Crystal record: BaYAlO4 (Imma)

This crystal was modelled from BaSc2O4 (Fd-3m; itself a constructed crystal) by replacing 50% of the Sc by Al in an ordered pattern, then replacing Sc by Y.

VASP relaxed the cell in HSE06, with PBE PAW potentials (O, Al, Y_sv, Ba_sv_GW), a 520 eV cutoff, Gaussian smearing of 0.02 eV, 25% exact exchange screened at 0.2 1/Å, and energies, forces and stresses corrected to twice the k-points along each axis by r2SCAN's change. A copy was also relaxed with r2SCAN (VASP) and the machine-learned potential SevenNet-0.

Computing times, on virtual CPUs of a shared Intel Xeon server
Method | k-points | One run
HSE06 (VASP) | 3×3×3 | not given
r2SCAN (VASP) | 5×5×5 | not given
MS2 (GPAW) | 5×5×5 | 21 min on 8 CPUs
TASK (GPAW) | 5×5×5 | 7.6 min on 6 CPUs
PBE0 (VASP) | 3×3×3 | not given
SevenNet-0 | n/a | under 1 s on 1 CPU
One run is the wall time to compute the 14-atom cell from scratch, at fixed geometry with those k-points, plus any analysis of its bands, orbitals and charges, which differs between methods. Semilocal runs correct the energies, forces and stresses of HSE06 (VASP) for a coarse k-mesh, and a single run's time leaves them out.

The HSE06 k-mesh is coarse, which can put its gap about 0.05 eV off.

Property | HSE06 | r2SCAN | SevenNet-0
Band gap (eV) | 3.79 | 2.81 | n/a
Formation energy (eV/atom) | −3.047 | −3.203 | −2.895
Volume per atom (Å³) | 14.59 | 14.64 | 15.18
Bulk modulus (GPa) | n/a | n/a | 99
Harmonic-mean electron mass (m_e) | n/a | 0.561 | n/a
Harmonic-mean hole mass (m_e) | n/a | 1.26 | n/a

In HSE06 the gap is indirect. RPA@r2SCAN in the program VASP has no result, as it didn't converge within the allowed steps.

At 0 K, SevenNet-0 finds it unstable, with imaginary vibration in a supercell of 56 atoms (down to 75i cm⁻¹).

data_BaYAlO4
_symmetry_space_group_name_H-M 'Imma'
_symmetry_Int_Tables_number 74
_cell_length_a 6.28
_cell_length_b 6.977
_cell_length_c 9.323
_cell_angle_alpha 90
_cell_angle_beta 90
_cell_angle_gamma 90
loop_
_atom_site_label
_atom_site_fract_x
_atom_site_fract_y
_atom_site_fract_z
O1 0 0.5656 0.2414
O2 0.2226 0.75 0.0395
Y1 0 0 0
Al1 0.25 0.25 0.75
Ba1 0 0.25 0.3669